Relaxed structures: amorphous Ge8Se61S31

A learned potential made each cell by melting and quenching, and DFT then relaxed it at 0 K.

A cell of the glass, with its volume free (8 Ge, 31 S and 61 Se atoms), relaxed in r2SCAN+rVV10:
100
Lattice="14.2396 0 0 0 14.2396 0 0 0 14.2396" pbc="T T T"
Ge 3.844 6.076 0.011
Se 2.486 0.342 0.051
S 9.141 6.122 0.237
S 0.832 8.518 0.48
Se 4.484 13.423 0.672
Se 6.941 1.458 0.944
S 14.118 12.006 1.006
S 3.918 9.876 1.232
Se 10.961 5.364 1.305
Se 11.096 0.273 1.526
S 11.011 10.627 1.595
S 11.97 7.241 1.808
Se 1.158 0.67 1.908
S 4.669 6.75 1.988
Ge 12.197 12.471 2.084
Se 8.144 8.528 2.478
Se 5.784 4.896 2.592
Se 7.945 12.432 2.631
S 1.243 5.827 2.775
S 7.968 2.159 2.852
Ge 9.308 10.541 3.034
S 4.29 10.794 2.96
Se 2.569 2.274 3.05
S 14.156 4.297 3.079
Se 12.166 1.484 3.286
Se 2.502 12.089 3.354
Se 6.465 1.29 4.201
Se 9.798 5.959 4.247
Se 0.333 7.265 4.288
Se 6.714 8.839 4.308
S 4.811 4.121 4.37
S 13.399 10.431 4.432
Se 12.915 12.632 4.357
S 2.183 8.439 4.564
Ge 7.412 13.371 4.732
Ge 1.372 10.539 4.782
Se 10.539 2.313 4.87
S 1.71 2.169 4.984
S 0.069 3.636 4.957
S 11.189 4.419 5.013
S 10.082 10.251 5.114
Se 4.026 14.02 5.644
Se 6.322 4.921 5.904
Ge 8.482 8.899 5.919
Se 5.642 12.328 5.985
S 9.225 13.557 6.086
Se 9.248 6.718 6.492
Se 4.383 8.166 6.718
Se 1.857 11.299 6.997
Se 13.243 8.542 7.052
S 12.804 1.07 7.154
S 4.374 1.207 7.3
S 8.733 2.595 7.368
Se 8.194 0.468 7.663
Se 7.566 9.968 7.822
Se 5.15 5.096 7.919
Se 12.334 3.014 7.999
Se 12.624 11.941 7.952
Se 13.233 6.447 8.084
Ge 1.05 9.348 8.074
Se 2.657 7.593 8.198
Se 6.224 8.076 8.24
Se 13.543 13.92 8.766
S 3.548 0.183 8.874
Se 10.506 11.523 8.889
Se 10.185 2.981 8.986
Se 1.673 3.783 9.006
Se 6.337 3.956 9.619
Se 5.214 13.577 9.963
S 0.407 2.423 10.177
Se 10.394 7.862 10.16
Se 12.483 6.816 10.295
Se 0.359 9.635 10.341
S 4.728 2.719 10.669
Se 1.861 5.448 10.709
Se 10.744 10.125 10.772
Se 2.024 12.81 11.247
Se 11.044 14.194 11.288
Se 2.258 10.513 11.394
S 5.499 1.111 11.494
Se 7.327 9.326 11.535
S 1.692 1.889 11.699
S 14.092 13.132 11.908
Se 5.152 8.617 12.007
Se 11.233 2.151 12.102
Se 7.773 3.509 12.502
Se 9.367 5.215 12.486
Se 5.402 6.293 12.464
Ge 1.689 3.949 12.607
Se 10.314 12.792 13.018
Se 13.482 11.505 13.167
Se 7.925 12.429 13.222
Se 2.125 7.446 13.258
S 8.079 10.253 13.408
Se 13.753 4.409 13.52
S 8.509 1.76 13.719
Se 4.586 11.39 13.849
Se 12.855 2.291 13.888
S 3.326 3.896 14.174
Se 12.986 8.098 14.232

A cell of the glass, with its volume free (8 Ge, 31 S and 61 Se atoms), relaxed in r2SCAN+rVV10:
100
Lattice="14.3725 0 0 0 14.3725 0 0 0 14.3725" pbc="T T T"
S 10.97 8.599 0.022
Se 8.235 5.16 0.076
S 10.172 4.151 0.162
S 3.902 12.279 0.332
Se 0.064 10.101 0.786
Se 0.689 0.291 1
Se 10.862 12.045 1.037
Ge 5.002 5.214 1.094
S 11.53 5.312 1.187
S 5.495 7.412 1.156
Ge 12.127 10.041 1.322
S 2.759 1.122 1.6
Ge 2.127 6.654 1.699
Se 6.915 4.002 1.781
Se 3.641 8.491 1.761
S 6.275 10.573 1.778
S 3.3 4.911 2.495
Se 8.081 9.904 2.651
S 0.294 6.848 2.936
Se 0.317 3.487 2.989
Se 9.355 6.793 3.038
Ge 0.163 9.1 2.984
Se 12.744 2.201 3.244
Se 5.283 12.136 3.247
Se 12.32 9.558 3.672
Ge 2.898 1.349 3.792
Se 8.679 12.905 3.763
Se 8.746 0.856 4.034
S 5.086 1.915 3.973
Se 7.602 7.979 4.043
Se 0.655 13.299 4.19
Se 1.905 9.821 4.436
S 1.503 2.846 4.722
Se 10.959 6.44 4.724
S 6.819 12.188 4.746
S 2.666 13.793 4.922
Se 10.293 4.146 5.031
S 12.108 2.984 5.222
Se 4.465 7.139 5.52
S 4.963 3.191 5.663
Se 13.566 14.343 5.73
Se 6.992 3.956 5.843
S 2.44 6.323 5.85
S 9.435 0.911 6.125
Se 9.488 9.637 6.155
Se 0.54 10.633 6.188
Se 13.388 5.807 6.981
Se 4.536 8.869 7.109
Se 11.26 10.828 7.091
Ge 8.011 2.246 7.218
Se 9.269 7.642 7.4
Se 2.705 5.003 7.594
S 0.157 13.639 7.625
Se 12.774 7.987 7.709
Se 0.5 9.064 7.913
Se 2.589 1.548 8.246
Se 6.545 12.265 8.175
S 6.263 1.263 8.256
S 9.989 12.254 8.345
S 12.923 4.334 8.514
S 0.449 0.97 8.645
S 9.637 2.92 8.617
S 11.096 13.892 8.552
Se 4.737 7.639 9.132
S 2.979 12.014 9.09
Se 7.994 8.631 9.191
S 7.257 14.095 9.19
Se 2.67 6.551 9.379
Se 5.02 11.27 9.618
Se 6.554 4.841 9.753
Se 13.45 11.678 9.84
Se 0.232 4.328 9.985
Se 3.072 2.573 10.301
Ge 8.58 3.79 10.378
Se 12.308 13.668 10.437
Ge 7.802 6.704 10.556
Se 10.687 9.486 10.722
S 2.445 13.178 10.657
S 9.73 5.635 11.004
Se 5.08 1.634 11.156
Se 9.369 11.309 11.407
Se 12.797 10.156 11.517
Se 9.842 0.557 11.762
Se 13.263 3.85 11.976
Se 8.184 2.158 12.115
Se 1.456 11.828 12.12
Se 6.374 9.518 12.302
S 6.721 7.355 12.429
Se 3.22 6.57 12.862
Se 0.809 0.906 13.137
Se 4.406 4.587 13.236
Se 3.245 10.806 13.207
S 0.457 3.163 13.282
Se 8.212 10.604 13.304
Se 4.757 1.186 13.434
Se 11.172 0.93 13.807
Se 5.605 13.414 13.873
S 1.347 6.351 13.984
Se 12.26 6.846 14.126
Se 12.392 13.395 14.076

A cell of the glass, with its volume free (8 Ge, 31 S and 61 Se atoms), relaxed in r2SCAN+rVV10:
100
Lattice="14.4599 0 0 0 14.4599 0 0 0 14.4599" pbc="T T T"
S 0.98 0.279 0.229
Se 3.945 4.847 0.156
S 11.217 5.024 0.599
Se 11.851 12.945 0.555
Se 9.073 0.465 0.75
Se 3.815 10.584 0.954
Se 13.819 11.605 0.956
Se 1.101 6.789 1.575
Se 4.905 1.137 1.65
Se 5.715 11.808 1.739
Ge 6.627 6.255 1.767
S 8.683 7.134 1.902
Se 12.235 8.284 1.894
Ge 4.731 3.491 1.981
S 7.335 10.351 2.029
Se 10.878 3.471 2.147
S 2.298 10.867 2.455
S 6.762 4.175 2.587
S 13.675 6.871 2.718
Se 12.848 10.432 2.713
Se 8.112 14.168 2.772
S 5.153 7.49 2.908
Se 13.485 1.626 3.556
S 3.159 3.813 3.552
Se 9.502 12.449 3.57
S 1.891 14.06 3.593
Ge 6.683 8.938 3.68
Ge 3.928 0.584 3.761
S 13.914 3.804 3.807
Se 2.038 9.106 3.866
Se 10.563 4.683 4.071
Se 8.661 7.675 4.086
Se 5.268 13.278 4.608
S 11.24 13.369 4.571
Se 0.511 0.535 5.002
Se 4.04 2.52 5.125
S 7.977 2.296 5.17
S 12.623 4.411 5.18
Se 0.563 10.449 5.186
S 5.777 10.033 5.399
Se 12.235 7.532 5.742
Se 11.601 9.805 5.93
S 6.061 5.393 6.127
Se 4.246 8.651 6.194
Se 9.37 9.776 6.586
Ge 7.62 3.907 6.672
Se 2.25 5.098 6.81
Se 10.91 13.321 6.763
Se 5.314 14.056 6.871
Ge 8.341 1.133 7.074
Se 1.27 7.214 7.073
Se 3.06 11.981 7.147
S 1.33 10.47 7.199
Se 7.542 13.377 7.224
Se 9.655 4.985 7.279
Se 10.674 1.069 7.537
Se 13.424 6.976 7.681
Ge 5.415 5.877 8.223
S 7.176 2.516 8.393
Se 5.012 8.205 8.379
Se 14.109 13.139 8.401
Se 8.638 6.594 8.733
Se 2.013 1.664 8.751
Se 3.461 4.595 8.768
Se 9.917 10.378 8.901
Se 14.313 0.847 9.248
S 2.936 12.563 9.209
S 7.032 5.494 9.771
S 8.008 10.764 9.875
S 5.081 0.128 10.108
S 0.028 11.855 10.152
Se 4.268 11.059 10.265
Se 1.786 7.853 10.408
Se 12.393 7.871 10.635
Se 3.303 1.46 10.691
Se 14.298 6.526 10.737
Se 7.457 8.881 10.911
Se 12.454 11.324 10.938
Se 9.763 3.154 10.989
S 11.531 13.309 11.148
S 11.818 2.503 11.276
Se 6.625 0.931 11.376
S 9.768 5.186 11.914
S 2.463 8.404 12.428
Se 3.712 11.663 12.399
S 1.05 2.953 12.727
Se 1.68 10.414 12.796
Se 0.505 13.656 12.797
Se 11.876 8.09 13.017
S 8.211 9.158 12.992
Se 10.315 9.834 12.997
Ge 12.579 13.974 13.014
Se 6.396 13.807 13.21
Se 11.893 1.758 13.384
S 8.47 13.4 13.71
Se 13.955 4.126 13.797
Se 0.382 6.302 13.846
Se 9.217 5.009 14.018
Se 5.931 5.964 13.977
S 2.131 1.884 14.075

A cell of the glass, with its volume free (8 Ge, 31 S and 61 Se atoms), relaxed in r2SCAN+rVV10:
100
Lattice="14.4166 0 0 0 14.4166 0 0 0 14.4166" pbc="T T T"
S 6.258 0.403 0.007
Se 10.901 6.987 0.608
S 7.144 7.589 0.631
Se 0.861 3.421 0.671
Se 8.203 1.114 0.939
Se 0.014 12.143 0.851
S 1.84 5.494 1.065
Se 7.013 4.118 1.318
Se 10.674 4.776 1.326
Se 5.686 6.113 1.282
Se 3.756 8.834 1.59
Se 8.851 11.603 1.562
Se 14.095 8.984 1.67
S 12.105 9.942 1.865
Se 3.459 1.614 2.019
Se 13.848 3.271 2.491
S 13.658 6.918 2.503
Se 5.165 12.917 2.479
Se 7.97 8.372 2.573
S 7.228 10.419 2.604
Se 0.503 13.635 2.631
Se 8.779 4.746 2.724
S 2.39 5.536 2.932
Se 2.56 10.294 3.032
S 4.954 0.609 3.187
Se 11.74 13.786 3.238
Se 11.581 9.919 4.009
S 9.169 1.481 4.103
Se 0.598 6.64 4.118
Se 4.235 11.516 4.139
Se 0.385 1.899 4.162
Se 9.54 13.75 4.218
Se 0.508 12.243 4.507
S 5.048 4.502 4.563
Ge 12.542 12.057 4.624
S 4.402 7.692 5.132
Se 11.019 5.714 5.43
Se 1.811 3.066 5.591
Se 11.627 3.425 5.558
Se 6.781 3.719 5.686
S 4.017 5.728 5.828
S 9.803 2.228 5.918
Se 6.561 14.234 6.122
Se 7.816 7.2 6.199
Se 13.79 9.001 6.199
S 8.027 10.847 6.251
S 4.632 8.873 6.678
S 12.181 12.204 6.826
Se 5.823 1.911 6.913
Se 0.374 4.334 6.941
S 13.355 0.799 7.061
Se 11.894 10.041 7.213
Se 6.983 9.103 7.266
S 11.259 6.563 7.466
S 0.874 8.921 7.776
S 1.402 12.445 7.929
Se 8.899 11.753 8.033
Ge 9.123 6.376 8.118
Ge 13.967 2.565 8.314
Ge 7.576 13.788 8.277
Ge 0.022 14.07 8.648
Se 8.639 4.117 8.728
S 4.781 3.907 9.127
Se 2.212 6.025 9.151
Se 0.24 7.286 9.151
Se 8.904 0.837 9.342
S 4.296 14.413 9.255
Se 12.05 3.422 9.425
Se 5.726 12.747 9.424
Se 1.137 1.495 9.703
S 2.236 11.978 9.751
Ge 6.705 4.752 9.928
S 8.703 7.65 9.902
S 12.786 13.305 9.936
Se 6.513 7.152 9.971
S 3.518 7.118 10.528
Se 0.897 10.56 10.812
S 13.18 4.54 11.007
Ge 4.649 3.054 11.21
Se 11.421 10.055 11.188
Se 4.215 0.72 11.358
Se 11.969 7.826 11.603
Ge 13.928 12.32 11.567
Se 6.121 9.981 11.89
S 6.619 3.832 11.96
Se 2.664 4.001 12.171
Se 10.672 1.035 12.263
Se 7.868 11.432 12.324
Se 3.241 6.215 12.593
S 0.742 13.929 12.567
S 12.169 4.126 12.717
Se 10.089 7.036 12.802
Se 4.326 11.131 12.938
Se 12.247 11.405 12.973
Se 12.613 2.021 13.214
Se 3.043 9.413 13.853
S 1.654 12.688 13.906
Se 9.131 10.385 14.03
Se 9.716 14.301 14.059
Se 4.816 1.993 14.348

A cell of the glass, with its volume free (8 Ge, 31 S and 61 Se atoms), relaxed in r2SCAN+rVV10:
100
Lattice="14.3592 0 0 0 14.3592 0 0 0 14.3592" pbc="T T T"
Se 0.627 12.019 0.081
S 7.393 9.49 0.588
Se 9.276 0.676 0.831
S 2.65 0.103 0.944
Ge 5.538 8.304 1.105
Se 4.215 4.04 1.348
Se 12.543 7.574 1.31
Se 10.81 10.94 1.315
Se 0.592 8.274 1.516
Se 13.626 0.779 1.633
S 3.924 9.825 1.579
Se 5.994 12.813 1.589
Se 2.236 5.262 1.7
Se 13.883 12.883 2.036
Se 1.479 1.452 2.194
Se 12.108 3.823 2.232
Se 10.428 5.476 2.517
S 9.073 11.48 2.532
S 8.592 4.241 2.585
Se 11.468 9.011 2.678
Se 10.377 0.786 2.905
S 0.395 9.938 2.86
Se 5.982 6.91 2.964
Ge 4.954 11.211 2.998
S 6.436 0.023 3.072
Se 7.374 8.562 3.913
Ge 9.889 13.025 3.938
Se 13.552 4.254 4.05
Se 3.216 12.553 3.96
Se 3.885 2.236 4.257
Ge 4.67 14.346 4.5
Se 8.17 3.466 4.587
Se 11.876 12.036 4.822
Se 0.016 9.107 4.871
Se 5.947 10.147 4.892
S 2.776 6.839 5.205
Se 11.34 6.589 5.64
S 8.372 13.338 5.557
S 6.91 4.93 5.683
Se 2.194 8.877 5.734
Se 11.971 4.332 5.753
Se 13.127 1.083 5.941
Se 2.239 2.327 5.971
Se 1.315 12.313 6.458
Se 1.565 5.674 6.744
Se 10.066 10.035 6.702
Ge 12.288 13.363 6.749
S 5.145 14.14 6.672
Se 6.026 1.877 6.793
S 12.731 7.479 7.106
S 2.891 4.009 7.246
Ge 9.166 12.199 7.314
Se 7.945 5.382 7.632
S 14.003 1.6 7.927
Se 2.975 11.789 8.005
Se 13.869 12.204 8.027
S 7.701 1.724 8.146
S 7.563 7.503 8.139
S 10.711 13.496 8.314
Se 9.428 8.656 8.503
Se 7.344 12.261 8.853
Se 12.181 6.516 9.011
Se 12.644 2.836 9.115
Se 3.102 7.92 9.284
Se 13.834 4.887 9.409
S 2.949 13.552 9.368
Se 0.094 9.485 9.481
S 6.848 2.241 9.995
Se 5.522 5.576 10.402
Se 1.22 7.669 10.623
S 4.648 8.833 10.602
Se 12.389 9.646 10.552
S 4.599 10.87 10.615
Se 9.308 3.918 10.665
S 8.536 12.134 10.734
Se 1.71 12.791 10.986
S 11.047 5.069 11.513
Se 8.207 10.102 11.478
Se 7.914 1.124 11.565
Ge 7.548 5.232 11.645
Se 3.951 4.447 11.753
S 8.613 7.219 11.922
S 12.454 11.377 11.905
Se 11.321 0.798 12.097
S 0.171 2.522 12.172
Se 13.704 0.529 12.326
Se 3.362 11.642 12.294
Se 6.383 14.032 12.57
Se 6.499 10.426 13.135
Se 3.242 1.148 13.405
S 7.082 4.446 13.668
Se 10.865 5.112 13.654
S 4.568 7.363 13.696
Se 13.501 10.403 13.656
S 10.465 13.9 13.699
S 5.383 1.276 13.786
Ge 4.979 5.173 13.776
S 13.93 3.513 13.94
Se 9.391 7.085 13.945
Se 0.939 5.222 14.081

A cell of the glass, with its volume free (8 Ge, 31 S and 61 Se atoms), relaxed in r2SCAN+rVV10:
100
Lattice="14.2694 0 0 0 14.2694 0 0 0 14.2694" pbc="T T T"
Se 2.447 4.589 0.102
Se 7.912 10.812 0.075
Ge 3.894 0.345 0.176
S 11.002 13.074 0.31
Ge 0.177 4.023 0.545
S 14.22 1.807 0.77
S 3.794 8.162 0.846
Se 5.374 1.997 1.095
Se 13.674 7.662 1.1
S 10.088 8.326 1.063
S 9.428 6.432 1.235
Se 10.942 2.334 1.35
Ge 1.349 12.614 1.388
S 8.882 3.073 1.701
Se 7.267 6.453 1.828
S 2.648 0.051 2.013
Se 10.918 0.11 2.085
Se 4.342 9.881 2.192
Se 2.14 10.58 2.433
Se 7.266 13.9 2.433
Se 13.575 4.609 2.715
S 13.842 12.417 2.748
Se 14.001 8.469 3.307
Se 4.702 4.501 3.39
Se 1.177 5.569 3.735
S 8.579 12.614 3.693
Se 2.613 3.626 3.822
Se 8.536 2.866 3.867
S 5.802 0.279 3.959
Se 7.409 10.787 4.032
S 10.741 9.827 4.211
Se 4.46 12.814 4.293
Se 11.98 8.026 4.422
Se 8.233 7.542 4.6
Se 10.208 4.334 4.679
Se 0.541 12.777 4.714
S 14.25 1.86 5.247
Se 5.961 7.446 5.341
S 13.407 0.034 5.48
Se 5.458 5.21 5.544
Se 11.51 11.462 5.47
Se 5.851 11.47 5.674
Se 9.306 6.034 6.013
S 4.379 1.976 6.352
Se 2.532 8.117 6.407
Se 7.909 13.722 6.973
Se 12.863 4.925 7.08
Se 7.843 2.934 7.151
S 0.456 8.176 7.165
Se 0.873 2.276 7.259
Se 2.723 0.848 7.353
Se 9.388 1.171 7.648
Ge 10.689 11.123 7.684
Ge 5.886 1.876 8.003
Se 2.461 5.144 8.135
Se 8.394 10.647 8.055
Ge 0.305 6.159 8.207
Se 3.546 7.266 8.332
S 8.793 8.385 8.33
Se 2.312 11.627 8.296
S 6.369 14.006 8.55
S 6.969 7.626 8.558
Se 12.012 9.378 8.628
S 11.376 13.082 8.587
Se 11.687 3.863 8.819
Se 4.589 10.606 8.869
Se 9.929 5.351 9.38
S 5.039 2.676 9.957
S 1.533 11.912 10.243
S 13.897 6.705 10.288
Se 0.964 3.017 10.463
S 6.499 3.977 10.537
S 6.8 7.386 10.693
S 11.19 9.534 10.706
Se 0.908 9.738 10.698
Se 10.566 12.835 10.665
Se 5.253 5.903 10.786
Se 8.436 1.405 10.913
Se 4.601 10.737 11.109
S 13.837 1.547 11.342
S 10.488 5.944 11.396
S 11.943 11.269 11.435
Ge 0.417 5.078 11.602
Se 10.425 2.399 11.758
Se 5.659 12.863 11.765
Se 2.958 1.318 12.513
Se 9.55 4.367 12.669
S 2.161 5.985 12.677
Se 7.296 1.103 12.926
Se 1.413 9.467 12.915
Ge 0.736 0.879 13.157
S 13.123 4.766 13.166
Se 5.937 3.067 13.339
Se 9.177 9.09 13.441
Se 0.414 12.814 13.476
Se 9.04 12.762 13.612
S 5.194 8.146 13.66
Se 6.233 6.172 13.987
Se 13.515 9.554 14.028
Se 4.95 12.518 13.976
